Relaxed structures from a DFT study of Mo(NH2)Cl5 adsorbed on Mo/N-terminated β-Mo2N(001)

They can include metastable forms and reference structures, such as a clean host or a free molecule. Learned potentials proposed many of the starting structures, and made any amorphous part.

A slab (Cl5H2Mo73N37, net moment 1.8 μB), relaxed in rev-vdW-DF2 with the first 72 atoms held:
117
Lattice="12.0037 0 0 -3.0009 9.0027 0 0 0 30" pbc="T T F"
Mo 1.511 1.5 6
Mo 7.512 1.5 6
Mo -1.49 4.501 6
Mo 4.511 4.501 6
Mo 1.51 7.502 6
Mo 7.512 7.502 6
N 0.01 0 6.094
N 6.012 0 6.094
N 3.011 3.001 6.094
N 9.013 3.001 6.094
N 0.01 6.002 6.094
N 6.012 6.002 6.094
Mo 4.511 1.5 6.189
Mo 10.513 1.5 6.189
Mo 1.511 4.501 6.189
Mo 7.512 4.501 6.189
Mo -1.49 7.502 6.189
Mo 4.511 7.502 6.189
Mo 3.011 0 7.997
Mo 9.013 0 7.997
Mo 0.01 3.001 7.997
Mo 6.012 3.001 7.997
Mo 3.011 6.002 7.997
Mo 9.013 6.002 7.997
N 1.511 1.5 8.091
N 7.512 1.5 8.091
N -1.49 4.501 8.091
N 4.511 4.501 8.091
N 1.51 7.502 8.091
N 7.512 7.502 8.091
Mo 0.01 0 8.185
Mo 6.012 0 8.185
Mo 3.011 3.001 8.185
Mo 9.013 3.001 8.185
Mo 0.01 6.002 8.185
Mo 6.012 6.002 8.185
Mo 4.511 1.5 9.993
Mo 10.513 1.5 9.993
Mo 1.511 4.501 9.993
Mo 7.512 4.501 9.993
Mo -1.49 7.502 9.993
Mo 4.511 7.502 9.993
N 3.011 0 10.088
N 9.013 0 10.088
N 0.01 3.001 10.088
N 6.012 3.001 10.088
N 3.011 6.002 10.088
N 9.013 6.002 10.088
Mo 1.511 1.5 10.182
Mo 7.512 1.5 10.182
Mo -1.49 4.501 10.182
Mo 4.511 4.501 10.182
Mo 1.51 7.502 10.182
Mo 7.512 7.502 10.182
Mo 0.01 0 11.99
Mo 6.012 0 11.99
Mo 3.011 3.001 11.99
Mo 9.013 3.001 11.99
Mo 0.01 6.002 11.99
Mo 6.012 6.002 11.99
N 4.511 1.5 12.084
N 10.513 1.5 12.084
N 1.511 4.501 12.084
N 7.512 4.501 12.084
N -1.49 7.502 12.084
N 4.511 7.502 12.084
Mo 3.011 0 12.178
Mo 9.013 0 12.178
Mo 0.01 3.001 12.178
Mo 6.012 3.001 12.178
Mo 3.011 6.002 12.178
Mo 9.013 6.002 12.178
N 6.008 0.006 14.015
N 3.011 2.998 14.019
N 0.006 0 14.062
Mo 1.531 1.512 14.146
N 9.012 3.001 14.063
Mo 4.512 4.482 14.101
N 0.007 6.003 14.056
N 6.014 6.004 14.053
Mo 1.519 7.524 14.128
Mo 7.482 1.486 14.165
Mo -1.48 4.496 14.167
Mo 7.506 7.502 14.165
Mo 4.504 1.497 14.27
Mo 10.511 1.505 14.267
Mo 1.521 4.499 14.274
Mo 7.519 4.504 14.258
Mo -1.491 7.505 14.265
Mo 4.496 7.509 14.277
Mo 9.028 0.009 15.974
Mo 0.001 2.989 15.976
Mo 6.027 3.028 16.039
Mo -0.012 5.975 16.046
Mo 3.015 6 15.953
Mo 6.034 6.038 16.044
Mo 9.017 6.001 15.953
Mo -0.002 8.982 16.041
Mo 5.979 0.036 16.143
Mo 3.007 2.998 16.114
Mo 9.029 3.017 16.056
Mo 8.982 8.991 16.053
N 4.514 4.535 16.185
N 1.514 7.464 16.223
N 1.474 1.5 16.252
N 7.559 1.487 16.279
N -1.497 4.502 16.354
N 7.525 7.496 16.355
N 2.958 8.886 18.249
Cl 6.266 3.401 18.449
Cl 2.937 3.227 18.503
Cl -0.037 8.835 18.502
H 2.505 8.021 18.565
H 3.869 8.93 18.722
Mo 4.809 1.517 19.037
Cl 6.588 1.238 20.613
Cl 3.594 1.638 21.024

A slab (Cl5H2Mo73N37, net moment 0.7 μB), relaxed in rev-vdW-DF2 with the first 72 atoms held:
117
Lattice="12.0037 0 0 -3.0009 9.0027 0 0 0 30" pbc="T T F"
Mo 1.511 1.5 6
Mo 7.512 1.5 6
Mo -1.49 4.501 6
Mo 4.511 4.501 6
Mo 1.51 7.502 6
Mo 7.512 7.502 6
N 0.01 0 6.094
N 6.012 0 6.094
N 3.011 3.001 6.094
N 9.013 3.001 6.094
N 0.01 6.002 6.094
N 6.012 6.002 6.094
Mo 4.511 1.5 6.189
Mo 10.513 1.5 6.189
Mo 1.511 4.501 6.189
Mo 7.512 4.501 6.189
Mo -1.49 7.502 6.189
Mo 4.511 7.502 6.189
Mo 3.011 0 7.997
Mo 9.013 0 7.997
Mo 0.01 3.001 7.997
Mo 6.012 3.001 7.997
Mo 3.011 6.002 7.997
Mo 9.013 6.002 7.997
N 1.511 1.5 8.091
N 7.512 1.5 8.091
N -1.49 4.501 8.091
N 4.511 4.501 8.091
N 1.51 7.502 8.091
N 7.512 7.502 8.091
Mo 0.01 0 8.185
Mo 6.012 0 8.185
Mo 3.011 3.001 8.185
Mo 9.013 3.001 8.185
Mo 0.01 6.002 8.185
Mo 6.012 6.002 8.185
Mo 4.511 1.5 9.993
Mo 10.513 1.5 9.993
Mo 1.511 4.501 9.993
Mo 7.512 4.501 9.993
Mo -1.49 7.502 9.993
Mo 4.511 7.502 9.993
N 3.011 0 10.088
N 9.013 0 10.088
N 0.01 3.001 10.088
N 6.012 3.001 10.088
N 3.011 6.002 10.088
N 9.013 6.002 10.088
Mo 1.511 1.5 10.182
Mo 7.512 1.5 10.182
Mo -1.49 4.501 10.182
Mo 4.511 4.501 10.182
Mo 1.51 7.502 10.182
Mo 7.512 7.502 10.182
Mo 0.01 0 11.99
Mo 6.012 0 11.99
Mo 3.011 3.001 11.99
Mo 9.013 3.001 11.99
Mo 0.01 6.002 11.99
Mo 6.012 6.002 11.99
N 4.511 1.5 12.084
N 10.513 1.5 12.084
N 1.511 4.501 12.084
N 7.512 4.501 12.084
N -1.49 7.502 12.084
N 4.511 7.502 12.084
Mo 3.011 0 12.178
Mo 9.013 0 12.178
Mo 0.01 3.001 12.178
Mo 6.012 3.001 12.178
Mo 3.011 6.002 12.178
Mo 9.013 6.002 12.178
N 6.013 0.005 14.021
N 3.009 2.994 14.021
Mo 4.516 4.493 14.04
N 0.004 6.003 14.036
N 6.019 6.001 14.037
Mo 1.507 7.511 14.041
N 0.009 -0.001 14.077
N 9.015 3.002 14.076
Mo 1.531 1.52 14.18
Mo 7.494 1.478 14.176
Mo -1.468 4.522 14.191
Mo 7.489 7.483 14.192
Mo 4.511 1.499 14.288
Mo 10.513 1.501 14.272
Mo 1.507 4.5 14.283
Mo 7.495 4.506 14.278
Mo -1.475 7.498 14.279
Mo 4.512 7.505 14.282
Mo 9.048 0.036 15.971
Mo -0.026 2.964 15.97
Mo 6.013 3.017 15.952
Mo 3.009 5.998 15.966
Mo 9.008 6.001 15.98
Mo 0.01 8.982 15.955
Mo 6.069 0.001 16.101
Mo 2.956 3.007 16.096
Mo 9.002 3.018 16.06
N 4.525 4.484 16.109
Mo 0.018 5.947 16.12
Mo 5.992 6.059 16.12
N 1.503 7.514 16.108
Mo -2.981 8.99 16.061
N 1.491 1.48 16.327
N 7.535 1.522 16.323
N 10.495 4.484 16.344
N 7.528 7.52 16.345
Cl 2.808 3.547 18.447
Cl 0.495 5.941 18.549
Cl 5.427 6.127 18.536
Cl 3.194 8.523 18.451
Mo 2.958 6.019 19.14
H 4.245 4.167 20.542
N 3.658 5.004 20.608
Cl 2.095 7.29 20.956
H 3.524 5.331 21.567

A slab (Cl5H2Mo73N37, net moment 1.3 μB), relaxed in rev-vdW-DF2 with the first 72 atoms held:
117
Lattice="12.0037 0 0 -3.0009 9.0027 0 0 0 30" pbc="T T F"
Mo 1.511 1.5 6
Mo 7.512 1.5 6
Mo -1.49 4.501 6
Mo 4.511 4.501 6
Mo 1.51 7.502 6
Mo 7.512 7.502 6
N 0.01 0 6.094
N 6.012 0 6.094
N 3.011 3.001 6.094
N 9.013 3.001 6.094
N 0.01 6.002 6.094
N 6.012 6.002 6.094
Mo 4.511 1.5 6.189
Mo 10.513 1.5 6.189
Mo 1.511 4.501 6.189
Mo 7.512 4.501 6.189
Mo -1.49 7.502 6.189
Mo 4.511 7.502 6.189
Mo 3.011 0 7.997
Mo 9.013 0 7.997
Mo 0.01 3.001 7.997
Mo 6.012 3.001 7.997
Mo 3.011 6.002 7.997
Mo 9.013 6.002 7.997
N 1.511 1.5 8.091
N 7.512 1.5 8.091
N -1.49 4.501 8.091
N 4.511 4.501 8.091
N 1.51 7.502 8.091
N 7.512 7.502 8.091
Mo 0.01 0 8.185
Mo 6.012 0 8.185
Mo 3.011 3.001 8.185
Mo 9.013 3.001 8.185
Mo 0.01 6.002 8.185
Mo 6.012 6.002 8.185
Mo 4.511 1.5 9.993
Mo 10.513 1.5 9.993
Mo 1.511 4.501 9.993
Mo 7.512 4.501 9.993
Mo -1.49 7.502 9.993
Mo 4.511 7.502 9.993
N 3.011 0 10.088
N 9.013 0 10.088
N 0.01 3.001 10.088
N 6.012 3.001 10.088
N 3.011 6.002 10.088
N 9.013 6.002 10.088
Mo 1.511 1.5 10.182
Mo 7.512 1.5 10.182
Mo -1.49 4.501 10.182
Mo 4.511 4.501 10.182
Mo 1.51 7.502 10.182
Mo 7.512 7.502 10.182
Mo 0.01 0 11.99
Mo 6.012 0 11.99
Mo 3.011 3.001 11.99
Mo 9.013 3.001 11.99
Mo 0.01 6.002 11.99
Mo 6.012 6.002 11.99
N 4.511 1.5 12.084
N 10.513 1.5 12.084
N 1.511 4.501 12.084
N 7.512 4.501 12.084
N -1.49 7.502 12.084
N 4.511 7.502 12.084
Mo 3.011 0 12.178
Mo 9.013 0 12.178
Mo 0.01 3.001 12.178
Mo 6.012 3.001 12.178
Mo 3.011 6.002 12.178
Mo 9.013 6.002 12.178
N 0.006 6.002 14.025
N -2.984 9.001 14.028
N 6.013 0.002 14.055
Mo 1.501 1.484 14.136
N 3.012 3.004 14.058
N 9.012 2.999 14.059
Mo -1.478 4.518 14.142
N 6.011 6.001 14.056
Mo 1.488 7.496 14.125
Mo 7.532 7.513 14.123
Mo 7.519 1.494 14.164
Mo 4.503 4.507 14.164
Mo 4.509 1.497 14.259
Mo 10.526 1.507 14.273
Mo 1.492 4.497 14.278
Mo 7.513 4.505 14.259
Mo -1.487 7.504 14.268
Mo 4.514 7.505 14.26
Mo 6.013 3.003 15.95
Mo 3.033 0.009 16.031
Mo 6.044 0.018 16.047
Mo 0.01 2.999 15.978
Mo 3.032 3.025 16.049
Mo 8.992 2.982 16.047
Mo 3.026 6.009 15.968
Mo 5.978 5.983 16.048
Mo 8.991 5.993 16.029
Mo 5.999 8.999 15.969
Mo 0.016 6 16.123
Mo -2.996 8.999 16.119
N 1.513 1.531 16.236
N 10.51 4.473 16.246
N 1.558 7.494 16.217
N 7.463 7.508 16.215
N 7.507 1.511 16.354
N 4.516 4.493 16.355
Cl 3.256 0.198 18.45
Cl 11.721 0.236 18.541
Cl 8.785 5.891 18.451
Cl 0.181 5.917 18.553
Mo -1.535 7.646 19.247
H -1.73 5.439 20.672
N -1.676 6.457 20.757
Cl 1.627 0.176 21.048
H -1.606 6.785 21.72

A slab (Cl5H2Mo73N37, net moment 1.4 μB), relaxed in rev-vdW-DF2 with the first 72 atoms held:
117
Lattice="12.0037 0 0 -3.0009 9.0027 0 0 0 30" pbc="T T F"
Mo 1.511 1.5 6
Mo 7.512 1.5 6
Mo -1.49 4.501 6
Mo 4.511 4.501 6
Mo 1.51 7.502 6
Mo 7.512 7.502 6
N 0.01 0 6.094
N 6.012 0 6.094
N 3.011 3.001 6.094
N 9.013 3.001 6.094
N 0.01 6.002 6.094
N 6.012 6.002 6.094
Mo 4.511 1.5 6.189
Mo 10.513 1.5 6.189
Mo 1.511 4.501 6.189
Mo 7.512 4.501 6.189
Mo -1.49 7.502 6.189
Mo 4.511 7.502 6.189
Mo 3.011 0 7.997
Mo 9.013 0 7.997
Mo 0.01 3.001 7.997
Mo 6.012 3.001 7.997
Mo 3.011 6.002 7.997
Mo 9.013 6.002 7.997
N 1.511 1.5 8.091
N 7.512 1.5 8.091
N -1.49 4.501 8.091
N 4.511 4.501 8.091
N 1.51 7.502 8.091
N 7.512 7.502 8.091
Mo 0.01 0 8.185
Mo 6.012 0 8.185
Mo 3.011 3.001 8.185
Mo 9.013 3.001 8.185
Mo 0.01 6.002 8.185
Mo 6.012 6.002 8.185
Mo 4.511 1.5 9.993
Mo 10.513 1.5 9.993
Mo 1.511 4.501 9.993
Mo 7.512 4.501 9.993
Mo -1.49 7.502 9.993
Mo 4.511 7.502 9.993
N 3.011 0 10.088
N 9.013 0 10.088
N 0.01 3.001 10.088
N 6.012 3.001 10.088
N 3.011 6.002 10.088
N 9.013 6.002 10.088
Mo 1.511 1.5 10.182
Mo 7.512 1.5 10.182
Mo -1.49 4.501 10.182
Mo 4.511 4.501 10.182
Mo 1.51 7.502 10.182
Mo 7.512 7.502 10.182
Mo 0.01 0 11.99
Mo 6.012 0 11.99
Mo 3.011 3.001 11.99
Mo 9.013 3.001 11.99
Mo 0.01 6.002 11.99
Mo 6.012 6.002 11.99
N 4.511 1.5 12.084
N 10.513 1.5 12.084
N 1.511 4.501 12.084
N 7.512 4.501 12.084
N -1.49 7.502 12.084
N 4.511 7.502 12.084
Mo 3.011 0 12.178
Mo 9.013 0 12.178
Mo 0.01 3.001 12.178
Mo 6.012 3.001 12.178
Mo 3.011 6.002 12.178
Mo 9.013 6.002 12.178
N 0.005 0.009 14.042
N 6.012 0.001 14.045
Mo 1.52 1.504 14.03
N 3.018 3.001 14.007
N 0.01 6.006 14.035
Mo 1.535 7.493 14.027
N 9.012 3.002 14.079
N 6.016 6.006 14.072
Mo 7.489 1.481 14.198
Mo -1.465 4.514 14.181
Mo 4.515 4.461 14.164
Mo -1.552 7.486 14.241
Mo 7.538 7.52 14.19
Mo 4.538 1.53 14.274
Mo 10.521 1.503 14.279
Mo 1.517 4.492 14.264
Mo 7.505 4.502 14.272
Mo 4.486 7.509 14.277
Mo 3.025 5.995 15.95
Mo 0.017 3 15.959
Mo 6.047 3.023 15.987
Mo -0.07 6.048 16.047
Mo 8.965 5.966 15.964
Mo 5.995 8.995 15.984
Mo 6.007 0.1 16.134
N 1.504 1.522 16.094
Mo 3.059 3.017 16.087
Mo 9.035 3.011 16.065
Mo 5.982 6.047 16.056
N 1.612 7.466 16.095
Mo -0.06 8.919 16.108
Mo 8.98 9.001 16.128
N -1.497 4.504 16.349
N 4.561 4.507 16.308
N 7.498 7.49 16.349
N 7.563 1.537 16.354
N -0.389 7.447 17.737
H -1.31 7.223 18.137
H 0.327 6.914 18.282
Cl 3.062 2.727 18.447
Cl 0.392 0.204 18.612
Cl 5.469 0.334 18.567
Mo 2.996 0.228 18.959
Cl 0.507 7.384 20.4
Cl 2.631 1.318 20.993
